Relaxed structures from a DFT study of Au at the Σ9 (114)[1-10] symmetric tilt grain boundary in bcc Mo

They can include metastable forms and reference structures, such as a clean host or a free molecule. Learned potentials proposed many of the starting structures, and made any amorphous part.

A slab (AuMo144), relaxed in r2SCAN with the first 20 atoms held:
145
Lattice="8.9117 0 0 0 9.4523 0 0 0 38.85" pbc="T T F"
Mo 3.34 0.533 18.124
Mo 7.796 0.533 18.124
Mo 1.112 5.259 18.124
Mo 5.568 5.259 18.124
Mo 3.34 3.082 18.81
Mo 7.796 3.082 18.81
Mo 1.112 7.808 18.81
Mo 5.568 7.808 18.81
Mo 1.112 3.729 20.151
Mo 5.568 3.729 20.151
Mo 3.34 8.455 20.151
Mo 7.796 8.455 20.151
Mo 1.112 1.107 20.379
Mo 5.568 1.107 20.379
Mo 3.34 5.833 20.379
Mo 7.796 5.833 20.379
Mo 3.34 3.213 21.536
Mo 7.796 3.213 21.536
Mo 1.112 7.939 21.536
Mo 5.568 7.939 21.536
Mo 1.111 1.05 6.497
Mo 5.567 1.05 6.497
Mo 3.34 5.777 6.497
Mo 7.796 5.777 6.497
Mo 1.11 3.509 7.136
Mo 5.566 3.509 7.136
Mo 3.338 8.235 7.136
Mo 7.794 8.235 7.136
Mo 3.338 1.496 7.759
Mo 7.794 1.496 7.759
Mo 1.11 6.222 7.759
Mo 5.566 6.222 7.759
Mo 3.339 4.136 8.454
Mo 7.795 4.137 8.454
Mo 1.111 8.863 8.454
Mo 5.567 8.863 8.454
Mo 1.111 2.075 9.287
Mo 5.567 2.075 9.287
Mo 3.339 6.802 9.287
Mo 7.795 6.802 9.287
Mo 1.11 4.683 10.005
Mo 5.566 4.683 10.005
Mo 3.338 9.409 10.005
Mo 7.794 9.409 10.005
Mo 3.339 2.57 10.75
Mo 7.795 2.57 10.75
Mo 1.111 7.296 10.75
Mo 5.567 7.296 10.75
Mo 1.111 0.455 11.473
Mo 5.567 0.455 11.473
Mo 3.339 5.181 11.473
Mo 7.795 5.181 11.473
Mo 1.112 3.089 12.248
Mo 5.567 3.089 12.248
Mo 3.34 7.815 12.248
Mo 7.795 7.815 12.248
Mo 3.339 0.99 12.961
Mo 7.795 0.99 12.961
Mo 1.111 5.716 12.961
Mo 5.567 5.716 12.961
Mo 3.34 3.628 13.724
Mo 7.795 3.628 13.724
Mo 1.112 8.354 13.724
Mo 5.567 8.354 13.724
Mo 1.112 1.517 14.447
Mo 5.568 1.516 14.447
Mo 3.34 6.243 14.448
Mo 7.795 6.243 14.448
Mo 1.113 4.141 15.204
Mo 5.568 4.141 15.204
Mo 3.34 8.867 15.204
Mo 7.796 8.867 15.204
Mo 3.341 2.019 15.926
Mo 7.796 2.019 15.926
Mo 1.113 6.745 15.926
Mo 5.569 6.745 15.926
Mo 3.341 4.676 16.703
Mo 7.797 4.676 16.703
Mo 1.113 9.402 16.703
Mo 5.569 9.402 16.703
Mo 1.113 2.556 17.424
Mo 5.569 2.556 17.424
Mo 3.341 7.282 17.424
Mo 7.797 7.282 17.424
Mo 3.34 0.648 22.166
Mo 7.796 0.648 22.166
Mo 1.112 5.374 22.167
Mo 5.568 5.374 22.167
Mo 1.113 2.684 22.93
Mo 5.569 2.684 22.932
Mo 3.341 7.411 22.932
Mo 7.797 7.411 22.932
Mo 1.113 0.083 23.63
Mo 5.569 0.084 23.631
Mo 3.341 4.811 23.63
Mo 7.797 4.811 23.629
Mo 3.34 2.155 24.425
Mo 7.795 2.155 24.425
Mo 1.112 6.882 24.422
Mo 5.568 6.882 24.422
Mo 1.112 4.279 25.131
Mo 5.568 4.277 25.134
Mo 3.339 9.004 25.135
Mo 7.797 9.004 25.135
Mo 1.112 1.647 25.882
Mo 5.567 1.648 25.885
Mo 3.341 6.373 25.884
Mo 7.794 6.373 25.884
Mo 3.34 3.755 26.593
Mo 7.796 3.756 26.592
Mo 1.112 8.482 26.602
Mo 5.568 8.485 26.6
Mo 3.343 1.114 27.393
Mo 7.793 1.114 27.394
Mo 1.112 5.84 27.386
Mo 5.568 5.843 27.384
Mo 1.111 3.225 28.096
Mo 5.567 3.229 28.109
Mo 3.341 7.961 28.108
Mo 7.794 7.961 28.108
Mo 1.111 0.612 28.84
Mo 3.342 5.346 28.845
Mo 7.792 5.346 28.845
Mo 5.566 0.619 28.857
Mo 3.344 2.736 29.557
Mo 7.791 2.736 29.556
Mo 1.112 7.468 29.583
Mo 5.568 7.469 29.569
Mo 3.345 0.063 30.408
Mo 7.792 0.063 30.409
Mo 1.112 4.812 30.366
Mo 5.568 4.806 30.395
Mo 1.113 2.129 31.053
Mo 5.568 2.17 31.116
Mo 3.348 6.875 31.092
Mo 7.788 6.875 31.091
Mo 3.352 4.195 31.728
Mo 7.783 4.196 31.726
Mo 1.112 8.887 31.699
Mo 5.567 8.928 31.718
Mo 3.304 1.781 32.387
Mo 7.83 1.782 32.386
Mo 1.111 6.339 32.365
Mo 5.568 6.424 32.356
Au 1.113 3.615 33.382
